Relaxed surfaces of W2SiBe3 (P4332)

Miller indices refer to the conventional cell with roughly a = 6.4 Å. A slab's termination, or an adsorbate's site, needn't be the most stable one. Unless it was free, the lattice is the bulk crystal's, which may come from another functional.

A (111) slab (36 Be, 12 Si and 24 W atoms), relaxed in r2SCAN with the first 24 atoms held:
72
Lattice="9.0466 0 0 4.5233 7.8346 0 0 0 24.4984" pbc="T T F"
Be 5.692 0.588 11.125
Si 3.392 0.653 11.125
Be 2.186 2.612 11.125
Si 6.785 2.612 11.125
Be 10.14 4.548 11.063
Si 3.392 4.57 11.125
Be 5.692 4.635 11.125
Be 7.916 4.614 11.063
Be 9.084 6.507 11.063
Be 7.916 0.609 11.186
Be 1.093 0.675 11.186
Be 4.561 6.551 11.186
W 4.523 2.612 12.507
W 9.045 2.613 12.51
W 6.787 6.53 12.51
W 11.308 6.527 12.51
Be 6.747 1.241 12.971
Be 2.224 1.371 12.971
Be 4.599 5.223 12.971
Si 9.047 5.223 12.971
W 0 0 13.435
W 6.787 3.916 13.432
W 11.308 3.919 13.432
W 9.045 7.834 13.432
Si 7.935 3.24 7.387
Si 11.32 5.251 7.387
Si 7.885 7.178 7.387
Be 9.075 1.335 7.456
Be 10.181 3.215 7.535
Be 6.74 5.245 7.535
Be 5.665 7.143 7.456
Be 10.219 7.21 7.535
Be 12.4 7.191 7.456
Be 4.544 1.336 7.586
Be 3.408 3.231 7.586
Be 5.617 3.268 7.586
W 2.259 1.331 8.786
W 6.765 1.291 8.786
W 4.546 5.213 8.786
W 9.047 5.223 8.824
Si 0 0 9.245
Be 11.271 3.885 9.279
Be 6.776 3.965 9.279
Be 9.093 7.818 9.279
W 4.523 2.612 9.764
W 9.046 2.618 9.772
W 6.791 6.526 9.772
W 11.303 6.525 9.772
Si 2.264 0.006 14.83
Be 6.704 0.002 14.824
Be 5.615 1.94 14.801
Be 1.173 2.028 14.824
Be 3.396 2.002 14.801
Si 7.91 1.958 14.83
Be 4.559 3.893 14.801
Be 5.693 5.805 14.824
Si 3.396 5.871 14.83
Be 9.085 3.945 14.889
Be 7.92 5.829 14.889
Be 10.134 5.895 14.889
W 0 0 16.214
W 6.79 3.923 16.207
W 11.3 3.919 16.207
W 9.049 7.827 16.207
Be 9.077 2.628 16.839
Be 6.784 6.494 16.839
Be 11.279 6.547 16.839
W 2.239 1.307 16.958
W 6.795 1.285 16.958
Si 4.523 2.612 16.958
W 4.536 5.242 16.958
W 9.047 5.223 16.989

A (110) slab (36 Be, 12 Si and 24 W atoms), relaxed in r2SCAN:
72
Lattice="6.3969 0 0 0 9.0466 0 0 0 28.3099" pbc="T T F"
Si 0.991 2.228 7.419
Be 1.024 6.829 7.54
Si 5.566 5.681 8.303
Be 5.626 1.14 8.51
Be 5.614 3.336 8.504
Be 5.668 7.945 8.518
W 1.544 4.523 8.581
W 3.172 6.76 8.605
W 1.559 9.023 8.607
W 3.18 2.269 8.662
Be 3.945 4.507 9.476
Be 4.027 9.009 9.507
Be 0.793 6.795 9.624
Be 0.738 2.292 9.679
W 4.78 2.278 10.731
Be 2.335 3.426 10.725
W 6.391 4.531 10.749
Be 2.389 5.65 10.687
W 4.779 6.772 10.728
Be 2.446 7.873 10.726
Si 2.394 1.128 10.759
W 6.385 9.035 10.756
Be 0.805 2.335 11.897
Si 3.987 4.525 11.873
Si 0.791 6.783 11.9
Be 3.988 8.963 11.872
W 1.596 0 13.031
Si 5.578 1.135 13.01
W 3.17 2.262 13.031
W 1.603 4.52 13.021
W 3.17 6.786 13.039
Be 5.522 7.875 13.048
Be 5.641 3.433 13.059
Be 5.582 5.653 13.091
Be 0.833 2.3 14.127
Be 3.93 9.008 14.11
Be 4.032 4.485 14.183
Be 0.731 6.824 14.2
Be 2.383 1.132 15.219
W 4.801 2.265 15.289
Be 2.443 3.352 15.251
W 6.369 4.523 15.279
Si 2.38 5.65 15.3
W 4.795 6.785 15.279
Be 2.323 7.957 15.262
W 6.368 9.046 15.271
Si 3.99 0.002 16.41
Si 0.788 2.26 16.437
Be 4.003 4.45 16.413
Be 0.79 6.868 16.438
W 1.581 0.013 17.582
Be 5.587 1.135 17.623
W 3.193 2.254 17.561
Be 5.533 3.359 17.585
W 1.582 4.507 17.579
Si 5.593 5.657 17.55
W 3.186 6.797 17.554
Be 5.644 7.959 17.584
Be 3.937 4.493 18.631
Be 3.991 9.037 18.686
Be 0.746 2.278 18.834
Be 0.828 6.823 18.803
W 6.379 4.516 19.648
W 6.37 0.025 19.705
W 4.743 2.262 19.729
W 4.757 6.809 19.703
Be 2.416 3.449 19.806
Be 2.428 5.645 19.8
Be 2.47 7.886 19.792
Si 2.368 1.104 20.007
Be 4.222 9.003 20.77
Si 4.189 4.557 20.89

A (221) slab (60 Be, 20 Si and 40 W atoms), relaxed in r2SCAN with the first 44 atoms held:
120
Lattice="9.0466 0 0 4.5233 13.5699 0 0 0 25.4015" pbc="T T F"
W 4.523 5.277 10.833
W 9.045 5.278 10.835
Be 7.916 12.841 11.031
Be 10.14 12.778 11.048
Si 12.439 12.816 11.102
Be 5.692 12.879 11.084
W 2.262 6.787 11.367
W 6.787 6.784 11.368
Be 2.224 4.209 11.617
Si 6.785 10.931 11.635
Be 11.233 10.931 11.635
Be 6.747 4.084 11.652
W 2.263 1.509 11.902
W 6.785 1.506 11.902
Si 3.392 9.047 12.168
Be 5.692 8.984 12.185
Be 7.916 9.022 12.239
Be 10.14 9.084 12.221
W 4.522 3.014 12.434
W 9.047 3.016 12.436
Be 4.561 7.124 12.648
Si 4.523 0.377 12.701
Be 9.122 0.377 12.701
Be 9.084 7.2 12.754
W 4.523 11.308 12.965
W 9.045 11.309 12.968
Be 5.617 5.24 13.181
Be 3.392 5.302 13.163
Si 7.916 5.277 13.234
Be 10.215 5.34 13.216
W 6.787 12.815 13.5
W 11.308 12.818 13.499
Be 11.271 10.24 13.749
Si 2.262 3.392 13.767
Be 6.71 3.392 13.767
Be 6.747 10.115 13.785
W 6.785 7.537 14.035
W 11.31 7.54 14.034
Be 1.168 1.445 14.318
Si 7.916 1.508 14.3
Be 3.392 1.483 14.371
Be 5.617 1.545 14.353
W 4.522 9.045 14.566
W 9.047 9.047 14.569
Be 2.207 5.354 7.436
Si 11.307 12.474 7.465
W 2.273 3.049 7.831
W 6.754 3.026 7.848
Si 7.929 10.537 7.863
Be 10.174 10.544 8.03
Be 5.647 10.566 8.083
Be 12.458 10.592 8.062
Si 9.078 1.79 8.231
Be 4.514 1.814 8.326
W 4.456 4.434 8.285
W 9.101 4.42 8.311
Be 9.074 8.746 8.457
Be 4.548 8.774 8.601
Be 10.12 6.724 8.846
Si 3.397 6.803 8.8
W 4.48 12.78 8.795
W 9.077 12.803 8.764
Be 7.912 6.842 8.909
Be 5.695 6.9 8.997
W 2.257 0.738 9.241
W 6.776 0.792 9.211
Si 6.784 4.96 9.367
Be 6.792 11.768 9.417
Be 2.192 4.909 9.55
Be 11.258 11.591 9.55
W 6.776 9.025 9.735
W 11.319 9.026 9.726
Be 1.097 3.005 10.084
Si 3.389 2.977 10.066
Be 5.685 2.968 10.066
Be 7.92 2.986 10.086
W 4.536 10.572 10.323
W 9.047 10.584 10.339
Be 4.562 1.08 10.508
Si 9.06 7.919 10.521
Be 9.085 1.164 10.599
Be 4.576 7.902 10.563
Be 9.098 6.419 14.844
Be 4.557 13.164 14.801
Si 4.538 6.404 14.883
Be 9.081 13.239 14.883
W 4.518 3.731 15.066
W 9.06 3.746 15.079
Be 5.617 11.315 15.313
Si 7.91 11.342 15.343
Be 12.439 11.349 15.329
Be 10.213 11.373 15.343
W 2.255 5.307 15.654
W 6.789 5.271 15.703
Be 2.258 2.634 15.878
Be 6.712 9.413 15.852
Be 6.748 2.621 15.989
Si 11.312 9.368 16.049
W 2.262 0.037 16.177
W 11.298 13.541 16.165
Be 10.218 7.424 16.416
Be 3.391 7.484 16.5
W 4.495 1.51 16.609
W 9.104 1.541 16.592
Si 7.921 7.515 16.602
Be 5.599 7.601 16.554
Be 9.099 5.536 16.807
Be 4.534 5.575 16.948
W 4.581 9.913 17.092
W 8.993 9.893 17.111
Be 9.076 12.522 17.081
Si 4.501 12.55 17.183
Be 5.667 3.805 17.335
Be 7.932 3.762 17.293
Be 10.136 3.675 17.373
Si 3.445 3.741 17.562
W 6.785 11.289 17.566
W 11.258 11.317 17.575
Be 2.232 1.828 17.814
Be 6.737 8.975 17.958

A (211) slab (48 Be, 16 Si and 32 W atoms), relaxed in r2SCAN with the first 38 atoms held:
96
Lattice="9.0466 0 0 0 11.0798 0 0 0 25.1427" pbc="T T F"
Be 1.168 1.324 10.634
Be 3.392 1.324 10.7
Be 5.617 1.385 10.721
Si 7.916 1.385 10.656
Si 2.262 3.232 11.309
Be 6.71 3.232 11.309
W 2.262 7.389 11.309
W 6.787 7.386 11.308
Si 0 8.772 11.309
Be 4.599 8.772 11.309
W 2.262 10.154 11.309
W 6.787 10.157 11.31
Be 3.392 5.14 11.918
Be 5.617 5.078 11.897
Be 1.168 5.14 11.984
Si 7.916 5.078 11.962
Be 4.561 6.925 12.55
W 4.523 -0.001 12.617
W 9.045 -0.001 12.614
Be 2.224 1.324 12.593
Be 6.747 1.446 12.637
W 0 2.771 12.613
W 4.522 2.771 12.616
Be 0.038 6.925 12.68
Be 5.692 8.71 13.246
Be 7.916 8.71 13.311
Be 1.093 8.772 13.333
Si 3.392 8.772 13.268
W 2.263 3.693 13.92
W 6.785 3.695 13.921
Be 0.075 5.078 13.921
Si 4.523 5.078 13.921
W 2.263 6.464 13.922
W 6.785 6.461 13.921
Be 2.186 10.618 13.921
Si 6.785 10.618 13.921
Be 1.093 1.385 14.508
Be 7.916 1.446 14.53
Be 2.213 8.858 7.33
Be 6.778 8.91 7.34
W 0.002 10.096 7.548
Be 0.01 3.242 7.581
W 4.503 7.4 7.581
W 0 7.506 7.554
W 4.539 10.066 7.578
Si 3.412 5.022 7.898
Be 7.949 4.984 8.034
Be 1.069 5.045 8.077
Be 5.647 4.967 8.05
Si 6.786 6.886 8.425
Si 4.527 1.447 8.487
Be 0.039 1.359 8.586
Be 2.202 6.914 8.626
W 2.267 0.013 8.714
W 6.784 -0.001 8.71
W 2.202 2.823 8.792
W 6.842 2.813 8.821
Be 1.112 8.79 9.311
Be 7.9 8.828 9.33
Si 3.365 8.776 9.356
Be 5.696 8.816 9.377
W 4.536 3.681 9.946
Be 6.759 5.068 9.945
Be 0.04 10.628 9.947
W 9.043 3.697 10.007
Be 2.247 5.164 9.978
W 0.014 6.489 9.97
W 4.522 6.482 10.002
Be 4.557 10.639 10.04
Si 3.42 1.414 14.576
Be 5.673 1.473 14.587
Be 0.035 3.223 15.207
Be 6.784 8.709 15.194
Be 2.214 8.791 15.216
W 0.006 10.187 15.233
W 4.519 10.187 15.183
W 9.04 7.331 15.252
W 4.533 7.359 15.261
Be 4.566 3.27 15.399
Be 1.199 5.082 15.827
Be 3.345 5.056 15.92
Be 5.663 5.118 15.921
Si 7.907 5.085 16.03
W 2.236 2.714 16.344
W 6.712 0.003 16.423
W 6.831 2.749 16.352
Be 6.732 6.998 16.417
W 2.306 11.058 16.386
Be 4.578 1.452 16.586
Si 2.279 6.916 16.568
Si 0.003 1.391 16.672
Be 5.627 8.857 17.024
Be 1.136 8.882 17.066
Be 3.377 8.89 17.051
Si 7.917 8.868 17.195
Be 4.509 10.681 17.573

A (331) slab (84 Be, 28 Si and 56 W atoms), relaxed in r2SCAN with the first 68 atoms held:
168
Lattice="9.0466 0 0 4.5233 19.7166 0 0 0 26.4316" pbc="T T F"
W 2.262 1.558 11.196
W 6.787 1.555 11.198
W 4.523 11.416 11.2
W 9.045 11.414 11.198
Si 3.392 3.891 11.748
Be 4.599 8.821 11.748
Si 9.047 8.821 11.748
Si 3.392 13.75 11.748
Be 10.14 13.707 11.699
Be 5.692 13.81 11.724
Be 7.916 13.767 11.675
Be 6.747 18.739 11.724
Be 5.692 3.831 11.773
Be 1.093 3.935 11.797
Be 7.916 3.874 11.821
Be 11.271 18.619 11.773
W 4.523 6.225 12.297
W 9.045 6.228 12.299
W 6.787 16.086 12.299
W 11.308 16.083 12.3
Be 4.561 2.032 12.433
Be 9.084 2.119 12.531
Si 6.785 11.934 12.482
Be 11.233 11.934 12.482
W 2.262 7.785 12.664
W 6.787 7.782 12.665
W 4.523 17.642 12.667
W 9.045 17.64 12.665
Be 3.392 0.277 13.143
Be 5.617 0.216 13.167
Be 1.168 0.32 13.191
Si 7.916 0.259 13.216
Be 6.747 5.128 13.24
Be 2.224 5.249 13.191
Si 3.392 10.118 13.216
Be 5.692 10.057 13.24
Be 4.599 15.047 13.216
Si 9.047 15.047 13.216
Be 7.916 10.1 13.289
Be 10.14 10.161 13.265
W 2.263 2.596 13.766
W 6.785 2.593 13.768
W 4.523 12.452 13.764
W 9.045 12.454 13.766
Be 4.561 8.259 13.901
Si 6.785 18.16 13.95
Be 11.233 18.16 13.95
Be 9.084 8.345 13.998
W 4.522 4.15 14.133
W 9.047 4.152 14.135
W 6.787 14.008 14.133
W 11.308 14.011 14.132
Be 5.617 6.443 14.635
Be 3.392 6.503 14.61
Si 4.523 1.557 14.683
Be 9.122 1.557 14.683
Si 7.916 6.486 14.683
Be 10.215 6.546 14.659
Be 6.747 11.354 14.708
Be 11.271 11.475 14.659
Be 5.692 16.284 14.708
Si 12.439 16.344 14.683
Be 10.14 16.387 14.732
Be 7.916 16.327 14.757
W 2.263 8.822 15.234
W 6.785 8.819 15.235
W 4.523 18.678 15.232
W 9.045 18.68 15.234
Be 6.719 19.433 7.45
W 6.798 17.175 8.086
W 11.273 17.17 8.089
Si 11.306 13.02 8.167
Be 4.585 3.297 8.308
Be 6.774 13.04 8.29
W 4.574 18.588 8.415
W 8.975 18.61 8.382
Si 3.391 1.331 8.612
Si 4.535 15.986 8.641
Be 1.067 1.149 8.724
Be 7.91 1.298 8.741
Si 7.939 11.122 8.733
Be 9.061 16.018 8.713
Be 5.704 1.431 8.79
Be 2.212 5.931 8.933
Be 10.196 11.141 8.934
Be 5.64 11.223 8.947
Be 3.391 11.189 8.968
W 4.532 13.416 9.409
W 9.057 13.456 9.408
Si 11.294 19.24 9.407
W 2.332 3.613 9.452
W 6.734 3.569 9.5
Be 9.068 9.405 9.553
Be 6.722 19.203 9.593
Be 4.56 9.462 9.69
W 6.787 15.014 9.705
W 11.308 15.088 9.694
W 4.464 5.14 9.825
W 9.102 5.18 9.879
Si 9.066 2.639 10.071
Si 3.397 7.531 10.116
Be 10.13 7.475 10.157
Be 7.921 7.582 10.214
Be 4.58 2.542 10.305
Be 5.691 7.64 10.284
Be 11.265 12.367 10.34
Be 6.785 12.459 10.301
Si 7.909 17.348 10.314
Be 10.21 17.332 10.312
Be 5.619 17.378 10.333
Be 12.442 17.354 10.332
W 4.518 0.005 10.826
W 9.044 0.01 10.83
Si 6.781 5.75 10.834
W 2.263 9.821 10.78
W 6.781 9.828 10.796
Be 9.085 15.503 10.942
Be 4.559 15.59 11.027
Be 2.193 5.745 11.059
Be 6.717 4.631 15.373
Be 4.559 14.496 15.386
Be 9.083 14.583 15.457
W 2.249 0.546 15.638
Si 2.256 4.629 15.599
W 4.523 10.375 15.606
W 9.04 10.37 15.614
W 6.785 0.528 15.673
Be 1.165 2.737 16.148
Be 9.106 7.84 16.128
Be 5.615 12.721 16.095
Be 3.389 12.752 16.104
Si 7.912 12.752 16.12
Be 10.213 12.779 16.121
Be 3.398 2.798 16.213
Be 6.784 17.6 16.229
Be 11.257 17.663 16.246
Si 7.918 2.841 16.313
Be 5.605 2.9 16.268
Si 4.546 7.742 16.367
W 4.578 5.2 16.551
W 8.985 5.235 16.605
Be 9.085 0.921 16.746
W 11.293 15.043 16.691
W 6.782 15.08 16.673
Be 6.721 10.901 16.839
Be 4.532 0.973 16.854
W 2.211 6.813 16.932
W 4.515 16.605 16.934
W 6.858 6.766 16.983
Si 11.301 10.869 17.035
W 9.037 16.583 16.975
Be 12.471 18.906 17.448
Be 6.732 4.446 17.498
Be 5.616 18.886 17.484
Be 10.17 18.975 17.48
Be 10.231 8.954 17.649
Be 3.385 9.084 17.686
Be 5.589 9.243 17.712
Be 9.06 14.12 17.727
Si 7.95 18.936 17.668
Si 7.914 9.055 17.829
Si 4.519 14.171 17.843
W 4.577 11.529 18.017
W 8.987 11.495 18.042
Be 9.11 7.081 18.124
W 6.789 12.942 18.334
W 11.258 12.976 18.334
Be 6.721 10.679 18.979

A (311) slab (72 Be, 24 Si and 48 W atoms), relaxed in r2SCAN with the first 52 atoms held:
144
Lattice="9.0466 0 0 4.5233 15.0021 0 0 0 26.3125" pbc="T T F"
Si 2.262 2.046 11.227
Be 6.71 2.046 11.227
Be 9.084 9.558 11.163
Be 4.561 9.535 11.292
W 6.787 6.137 11.95
W 4.522 13.638 11.95
W 2.262 6.139 11.951
W 9.047 13.637 11.953
Be 5.617 3.762 12.128
Be 6.747 0.057 12.224
Be 1.168 3.807 12.224
Be 3.392 3.819 12.16
Si 7.916 3.751 12.192
Be 4.599 7.501 12.192
Si 9.047 7.501 12.192
Be 3.392 11.184 12.224
Be 10.215 11.195 12.16
Si 7.916 11.252 12.192
Be 6.747 14.945 12.16
Be 5.617 11.24 12.256
W 4.522 1.364 12.434
W 9.047 1.365 12.431
W 6.787 8.865 12.434
W 11.308 8.863 12.433
Be 4.561 5.467 13.092
Be 9.084 5.444 13.22
Be 6.71 12.956 13.156
Si 11.308 12.956 13.156
W 2.263 2.045 13.878
W 6.785 2.048 13.88
W 4.523 9.546 13.881
W 9.045 9.546 13.878
Si 4.523 3.41 14.121
Be 9.122 3.41 14.121
Be 5.692 7.103 14.089
Si 3.392 7.16 14.121
Be 11.271 10.854 14.089
Be 5.617 14.673 14.056
Si 7.916 14.661 14.121
Be 12.439 14.729 14.089
Be 7.916 7.092 14.153
Be 10.14 7.149 14.185
Be 6.747 10.967 14.153
Be 10.215 14.718 14.153
W 2.263 4.774 14.363
W 6.785 4.771 14.361
W 4.522 12.275 14.363
W 9.047 12.276 14.36
Be 9.084 1.375 15.021
Be 4.561 1.352 15.149
Si 6.785 8.865 15.085
Be 11.233 8.865 15.085
Be 6.715 10.142 7.542
Be 9.052 2.653 7.574
Si 7.936 11.934 8.127
Si 4.535 0.719 8.183
Si 3.411 4.387 8.186
Be 9.102 0.667 8.262
Be 5.646 4.309 8.331
Be 7.945 4.319 8.312
W 4.489 6.799 8.281
W 9.058 6.883 8.252
Be 6.78 8.217 8.28
Be 11.231 8.263 8.287
Be 5.64 11.888 8.259
Be 12.379 11.913 8.293
W 6.834 14.33 8.265
W 11.274 14.315 8.276
Be 10.116 4.371 8.366
Be 10.248 11.868 8.39
W 2.209 2.067 8.681
W 6.84 2.062 8.705
W 4.592 9.542 8.698
W 8.984 9.568 8.67
Si 6.788 6.126 9.053
Be 4.56 13.642 9.089
Be 2.2 6.138 9.232
Be 9.072 13.652 9.299
W 4.53 2.723 9.991
W 9.043 2.72 10.049
W 6.788 10.212 10.048
W 11.296 10.23 9.994
Be 1.153 0.281 10.215
Si 7.939 0.331 10.24
Be 6.758 4.08 10.207
Si 3.366 7.86 10.245
Be 7.904 7.896 10.231
Be 10.146 7.872 10.202
Si 4.505 11.625 10.218
Be 9.091 11.613 10.231
Be 3.419 0.3 10.275
Be 5.601 0.349 10.306
Be 2.248 4.175 10.26
Be 5.694 7.882 10.283
W 4.513 5.489 10.505
W 9.065 5.505 10.474
W 6.791 12.993 10.473
W 11.288 12.991 10.475
W 4.532 5.406 15.835
W 9.042 5.422 15.809
W 6.795 12.918 15.837
W 11.29 12.921 15.832
Be 1.175 3.018 16.033
Be 7.941 10.614 16.043
Be 10.124 10.568 16.008
Be 3.378 3 16.091
Be 5.626 3.048 16.115
Si 7.895 3.064 16.066
Be 6.767 6.737 16.057
Be 2.234 6.823 16.1
Si 3.421 10.584 16.065
Be 5.679 10.628 16.095
Si 4.529 14.29 16.09
Be 9.084 14.295 16.085
W 2.265 0.685 16.315
W 6.782 0.687 16.258
W 4.519 8.193 16.265
W 9.055 8.192 16.322
Be 9.069 12.275 17.024
Be 6.719 4.786 17.106
Be 4.569 12.265 17.22
Si 2.258 4.763 17.267
W 8.99 1.367 17.638
W 6.734 8.847 17.638
W 11.362 8.852 17.594
W 4.579 1.343 17.675
Be 2.249 2.597 17.995
W 4.503 4.059 18.043
W 9.034 4.132 18.028
Be 5.588 6.535 17.955
Be 3.42 6.585 18.005
Be 10.177 6.61 17.984
W 11.284 11.548 18.047
Be 5.677 14.009 17.999
Be 10.246 13.997 17.95
Be 12.405 13.962 18.049
Be 6.72 2.753 18.055
Si 7.939 6.529 18.126
Be 4.59 10.243 18.05
Si 9.052 10.196 18.137
W 6.836 11.592 18.052
Si 7.885 14.033 18.135
Be 4.535 8.253 18.738
Si 6.804 0.724 18.928
